Relaxed structures from a DFT study of I2 adsorbed on Si-terminated IrSi(011) (axes b < a < c)

They can include metastable forms and reference structures, such as a clean host or a free molecule. Learned potentials proposed many of the starting structures, and made any amorphous part.

A slab (I2Ir48Si48), relaxed in rev-vdW-DF2 with the first 48 atoms held:
98
Lattice="13.176 0 0 -5.5698 11.9409 0 0 0 25" pbc="T T F"
Si 6.923 2.416 6
Si -0.296 2.818 6
Si 2.237 5.401 6
Si 8.194 5.803 6
Si -2.449 8.386 6
Si 3.507 8.788 6
Si 6.04 11.371 6
Si -1.179 11.774 6
Ir 0.398 0.6 6.788
Ir 4.62 2.107 6.788
Ir 8.888 3.585 6.788
Ir -0.066 5.092 6.788
Ir 4.201 6.571 6.788
Ir 8.423 8.078 6.788
Ir -0.485 9.556 6.788
Ir 3.737 11.063 6.788
Ir 6.696 0.194 7.05
Ir 10.963 1.672 7.05
Ir 2.009 3.179 7.05
Ir 6.277 4.657 7.05
Ir -2.677 6.164 7.05
Ir 1.59 7.643 7.05
Ir 5.812 9.15 7.05
Ir -3.096 10.628 7.05
Si 2.703 0.961 7.837
Si 8.66 1.364 7.837
Si 11.193 3.947 7.837
Si 3.973 4.349 7.837
Si 6.506 6.932 7.837
Si -0.713 7.334 7.837
Si 1.82 9.917 7.837
Si 7.777 10.319 7.837
Si 12.434 0.724 8.916
Si 5.215 1.126 8.916
Si 7.747 3.709 8.916
Si 0.528 4.111 8.916
Si 3.061 6.694 8.916
Si 9.018 7.096 8.916
Si -1.625 9.68 8.916
Si 4.331 10.082 8.916
Ir 10.131 0.415 9.704
Ir 1.222 1.894 9.704
Ir 5.444 3.401 9.704
Ir 9.712 4.879 9.704
Ir 0.758 6.386 9.704
Ir 5.025 7.864 9.704
Ir -3.929 9.371 9.704
Ir 0.339 10.849 9.704
Ir -1.367 2.98 9.911
Ir 2.841 4.484 9.902
Ir 7.114 5.968 9.921
Ir -1.843 7.48 9.916
Ir 2.429 8.956 9.916
Ir 6.637 10.454 9.905
Ir -2.259 11.933 9.906
Ir 7.534 1.511 9.954
Si 9.534 2.658 10.746
Si -1.168 5.263 10.75
Si 0.146 8.613 10.749
Si -4.555 11.611 10.746
Si 3.525 2.255 10.78
Si 4.818 5.638 10.757
Si 7.319 8.246 10.757
Si 2.648 11.228 10.762
Si -0.769 11.122 11.839
Si 0.178 2.141 11.912
Si 6.148 2.555 11.867
Si 8.624 5.17 11.888
Si 1.485 5.504 11.878
Si 3.936 8.146 11.888
Si -3.215 8.501 11.887
Si 5.287 11.483 11.881
Ir 6.848 0.348 12.598
Ir 11.023 1.88 12.591
Ir 2.212 3.297 12.575
Ir 6.321 4.861 12.623
Ir -2.49 6.29 12.607
Ir 1.635 7.827 12.613
Ir 5.984 9.282 12.61
Ir -3.064 10.843 12.573
Ir 8.407 2.911 12.794
Ir -0.454 4.34 12.801
Ir 3.718 5.899 12.832
Ir 8.027 7.355 12.827
Ir -0.97 8.884 12.801
Ir 3.323 10.338 12.839
Ir 7.524 11.864 12.794
Ir 4.206 1.363 12.929
Si 9.164 0.675 13.419
Si 4.423 3.678 13.442
Si 10.382 4.072 13.404
Si -0.242 6.626 13.421
Si 5.692 7.064 13.415
Si 8.247 9.641 13.44
Si 1.015 10.005 13.418
Si 1.878 1.092 13.634
I 5.642 0.347 15.14
I 1.388 1.319 16.076

A slab (I2Ir48Si48), relaxed in rev-vdW-DF2 with the first 48 atoms held:
98
Lattice="13.176 0 0 -5.5698 11.9409 0 0 0 25" pbc="T T F"
Si 6.923 2.416 6
Si -0.296 2.818 6
Si 2.237 5.401 6
Si 8.194 5.803 6
Si -2.449 8.386 6
Si 3.507 8.788 6
Si 6.04 11.371 6
Si -1.179 11.774 6
Ir 0.398 0.6 6.788
Ir 4.62 2.107 6.788
Ir 8.888 3.585 6.788
Ir -0.066 5.092 6.788
Ir 4.201 6.571 6.788
Ir 8.423 8.078 6.788
Ir -0.485 9.556 6.788
Ir 3.737 11.063 6.788
Ir 6.696 0.194 7.05
Ir 10.963 1.672 7.05
Ir 2.009 3.179 7.05
Ir 6.277 4.657 7.05
Ir -2.677 6.164 7.05
Ir 1.59 7.643 7.05
Ir 5.812 9.15 7.05
Ir -3.096 10.628 7.05
Si 2.703 0.961 7.837
Si 8.66 1.364 7.837
Si 11.193 3.947 7.837
Si 3.973 4.349 7.837
Si 6.506 6.932 7.837
Si -0.713 7.334 7.837
Si 1.82 9.917 7.837
Si 7.777 10.319 7.837
Si 12.434 0.724 8.916
Si 5.215 1.126 8.916
Si 7.747 3.709 8.916
Si 0.528 4.111 8.916
Si 3.061 6.694 8.916
Si 9.018 7.096 8.916
Si -1.625 9.68 8.916
Si 4.331 10.082 8.916
Ir 10.131 0.415 9.704
Ir 1.222 1.894 9.704
Ir 5.444 3.401 9.704
Ir 9.712 4.879 9.704
Ir 0.758 6.386 9.704
Ir 5.025 7.864 9.704
Ir -3.929 9.371 9.704
Ir 0.339 10.849 9.704
Ir -1.367 2.98 9.91
Ir 2.841 4.484 9.9
Ir 7.114 5.969 9.92
Ir -1.843 7.481 9.915
Ir 2.429 8.956 9.916
Ir 6.637 10.454 9.904
Ir -2.259 11.933 9.907
Ir 7.534 1.511 9.954
Si 9.534 2.658 10.747
Si -1.167 5.263 10.749
Si -4.554 11.611 10.748
Si 3.527 2.255 10.778
Si 4.818 5.638 10.758
Si 7.32 8.247 10.756
Si 0.146 8.613 10.75
Si 2.649 11.228 10.764
Si -0.767 11.126 11.84
Si 0.18 2.144 11.914
Si 6.15 2.559 11.868
Si 8.626 5.174 11.888
Si 1.487 5.509 11.877
Si 3.938 8.152 11.889
Si -3.212 8.507 11.888
Si 5.289 11.488 11.882
Ir 6.851 0.354 12.601
Ir 11.025 1.885 12.591
Ir 2.214 3.302 12.57
Ir 6.322 4.865 12.623
Ir -2.488 6.295 12.605
Ir 1.637 7.832 12.615
Ir 5.987 9.287 12.609
Ir -3.062 10.848 12.577
Ir 8.409 2.916 12.796
Ir -0.452 4.345 12.801
Ir 3.719 5.905 12.833
Ir 8.029 7.36 12.826
Ir -0.967 8.889 12.803
Ir 3.325 10.343 12.842
Ir 7.525 11.869 12.797
Ir 4.206 1.366 12.932
Si 9.168 0.681 13.422
Si 4.423 3.684 13.44
Si 10.384 4.077 13.405
Si -0.241 6.63 13.421
Si 5.694 7.07 13.414
Si 8.248 9.645 13.441
Si 1.018 10.009 13.418
Si 1.88 1.098 13.636
I 5.639 0.354 15.138
I 1.399 1.339 16.078

A slab (I2Ir48Si48), relaxed in rev-vdW-DF2 with the first 48 atoms held:
98
Lattice="13.176 0 0 -5.5698 11.9409 0 0 0 25" pbc="T T F"
Si 6.923 2.416 6
Si -0.296 2.818 6
Si 2.237 5.401 6
Si 8.194 5.803 6
Si -2.449 8.386 6
Si 3.507 8.788 6
Si 6.04 11.371 6
Si -1.179 11.774 6
Ir 0.398 0.6 6.788
Ir 4.62 2.107 6.788
Ir 8.888 3.585 6.788
Ir -0.066 5.092 6.788
Ir 4.201 6.571 6.788
Ir 8.423 8.078 6.788
Ir -0.485 9.556 6.788
Ir 3.737 11.063 6.788
Ir 6.696 0.194 7.05
Ir 10.963 1.672 7.05
Ir 2.009 3.179 7.05
Ir 6.277 4.657 7.05
Ir -2.677 6.164 7.05
Ir 1.59 7.643 7.05
Ir 5.812 9.15 7.05
Ir -3.096 10.628 7.05
Si 2.703 0.961 7.837
Si 8.66 1.364 7.837
Si 11.193 3.947 7.837
Si 3.973 4.349 7.837
Si 6.506 6.932 7.837
Si -0.713 7.334 7.837
Si 1.82 9.917 7.837
Si 7.777 10.319 7.837
Si 12.434 0.724 8.916
Si 5.215 1.126 8.916
Si 7.747 3.709 8.916
Si 0.528 4.111 8.916
Si 3.061 6.694 8.916
Si 9.018 7.096 8.916
Si -1.625 9.68 8.916
Si 4.331 10.082 8.916
Ir 10.131 0.415 9.704
Ir 1.222 1.894 9.704
Ir 5.444 3.401 9.704
Ir 9.712 4.879 9.704
Ir 0.758 6.386 9.704
Ir 5.025 7.864 9.704
Ir -3.929 9.371 9.704
Ir 0.339 10.849 9.704
Ir 7.523 1.501 9.909
Ir -1.377 2.975 9.911
Ir 2.836 4.499 9.9
Ir 7.113 5.96 9.902
Ir -1.85 7.473 9.911
Ir 2.427 8.945 9.91
Ir 6.642 10.457 9.912
Ir 3.324 0.017 9.952
Si 3.508 2.304 10.719
Si 9.503 2.651 10.738
Si -1.176 5.257 10.74
Si 4.818 5.639 10.741
Si 7.314 8.24 10.745
Si 0.133 8.614 10.741
Si 2.635 11.223 10.743
Si -4.555 11.603 10.752
Si 0.1 2.125 11.883
Si 6.113 2.489 11.879
Si 8.597 5.121 11.878
Si 1.447 5.468 11.879
Si 3.917 8.105 11.885
Si -3.237 8.459 11.888
Si -0.775 11.043 11.879
Si 5.259 11.445 11.883
Ir 2.168 3.246 12.546
Ir 6.846 0.264 12.572
Ir 10.97 1.847 12.583
Ir 6.288 4.836 12.559
Ir -2.525 6.244 12.589
Ir 1.61 7.806 12.58
Ir 5.965 9.231 12.593
Ir -3.093 10.78 12.603
Ir 4.186 1.263 12.75
Ir 8.358 2.874 12.79
Ir -0.491 4.316 12.793
Ir 3.679 5.858 12.8
Ir 7.996 7.302 12.798
Ir -0.994 8.829 12.808
Ir 3.318 10.294 12.806
Ir 7.489 11.834 12.812
Si 9.095 0.639 13.405
Si 1.863 1.054 13.428
Si 4.387 3.637 13.439
Si 10.341 4.033 13.416
Si -0.269 6.593 13.418
Si 5.663 7.009 13.426
Si 8.213 9.581 13.421
Si 0.989 9.989 13.421
I 4.96 2.208 15.513
I 5.588 3.738 17.969

A slab (I2Ir48Si48), relaxed in rev-vdW-DF2 with the first 48 atoms held:
98
Lattice="13.176 0 0 -5.5698 11.9409 0 0 0 25" pbc="T T F"
Si 6.923 2.416 6
Si -0.296 2.818 6
Si 2.237 5.401 6
Si 8.194 5.803 6
Si -2.449 8.386 6
Si 3.507 8.788 6
Si 6.04 11.371 6
Si -1.179 11.774 6
Ir 0.398 0.6 6.788
Ir 4.62 2.107 6.788
Ir 8.888 3.585 6.788
Ir -0.066 5.092 6.788
Ir 4.201 6.571 6.788
Ir 8.423 8.078 6.788
Ir -0.485 9.556 6.788
Ir 3.737 11.063 6.788
Ir 6.696 0.194 7.05
Ir 10.963 1.672 7.05
Ir 2.009 3.179 7.05
Ir 6.277 4.657 7.05
Ir -2.677 6.164 7.05
Ir 1.59 7.643 7.05
Ir 5.812 9.15 7.05
Ir -3.096 10.628 7.05
Si 2.703 0.961 7.837
Si 8.66 1.364 7.837
Si 11.193 3.947 7.837
Si 3.973 4.349 7.837
Si 6.506 6.932 7.837
Si -0.713 7.334 7.837
Si 1.82 9.917 7.837
Si 7.777 10.319 7.837
Si 12.434 0.724 8.916
Si 5.215 1.126 8.916
Si 7.747 3.709 8.916
Si 0.528 4.111 8.916
Si 3.061 6.694 8.916
Si 9.018 7.096 8.916
Si -1.625 9.68 8.916
Si 4.331 10.082 8.916
Ir 10.131 0.415 9.704
Ir 1.222 1.894 9.704
Ir 5.444 3.401 9.704
Ir 9.712 4.879 9.704
Ir 0.758 6.386 9.704
Ir 5.025 7.864 9.704
Ir -3.929 9.371 9.704
Ir 0.339 10.849 9.704
Ir 7.527 1.498 9.901
Ir -1.375 2.983 9.92
Ir 2.843 4.495 9.915
Ir 7.115 5.971 9.915
Ir -1.853 7.469 9.904
Ir 2.427 8.948 9.907
Ir -2.251 11.936 9.91
Ir 6.65 10.466 9.953
Si 3.519 2.277 10.749
Si 4.832 5.628 10.748
Si 0.131 8.625 10.747
Si -4.527 11.614 10.745
Si 9.504 2.653 10.757
Si -1.171 5.262 10.756
Si 7.334 8.243 10.761
Si 2.643 11.21 10.778
Si 3.916 8.137 11.839
Si 0.134 2.186 11.888
Si 6.171 2.518 11.877
Si 8.623 5.163 11.888
Si 1.471 5.518 11.888
Si -3.202 8.499 11.882
Si -0.707 11.097 11.912
Si 5.264 11.512 11.867
Ir 6.898 0.312 12.571
Ir 11.006 1.877 12.621
Ir 2.196 3.306 12.605
Ir 6.321 4.843 12.611
Ir -2.505 6.298 12.61
Ir 1.622 7.859 12.576
Ir 5.964 9.304 12.598
Ir -3.038 10.837 12.589
Ir 4.232 1.357 12.801
Ir 8.403 2.916 12.832
Ir -0.463 4.371 12.826
Ir 3.717 5.9 12.801
Ir 8.009 7.355 12.838
Ir -0.965 8.88 12.796
Ir 7.523 11.868 12.794
Ir 3.322 10.32 12.932
Si 9.108 0.696 13.441
Si 1.892 1.088 13.404
Si 4.444 3.642 13.42
Si 10.378 4.081 13.414
Si -0.243 6.657 13.441
Si 5.702 7.021 13.415
Si 8.281 9.633 13.42
Si 0.995 10.05 13.634
I 4.757 9.309 15.137
I 0.499 10.283 16.075
